Relaxed crystal structures

Fe3Sn2Ge (P6/mmm), relaxed in r2SCAN:
{"group": "P6/mmm", "cell": {"a": 5.125, "c": 4.572}, "sites": [["Fe", "3f", 0.5, 0, 0], ["Ge", "1a", 0, 0, 0], ["Sn", "2d", "1/3", "2/3", 0.5]]}

ScFeCoSn (F-43m), relaxed in r2SCAN:
{"group": "F-43m", "cell": {"a": 6.268}, "sites": [["Sn", "4a", 0, 0, 0], ["Sc", "4b", 0.5, 0.5, 0.5], ["Fe", "4c", 0.25, 0.25, 0.25], ["Co", "4d", 0.75, 0.75, 0.75]]}

Fe3Sn2Sb (P6/mmm), relaxed in r2SCAN:
{"group": "P6/mmm", "cell": {"a": 5.321, "c": 4.548}, "sites": [["Fe", "3f", 0.5, 0, 0], ["Sb", "1a", 0, 0, 0], ["Sn", "2d", "1/3", "2/3", 0.5]]}

FeNiSn (P63/mmc), relaxed in r2SCAN:
{"group": "P6_3/mmc", "cell": {"a": 4.344, "c": 5.262}, "sites": [["Fe", "2a", 0, 0, 0], ["Sn", "2c", "1/3", "2/3", 0.25], ["Ni", "2d", "1/3", "2/3", 0.75]]}
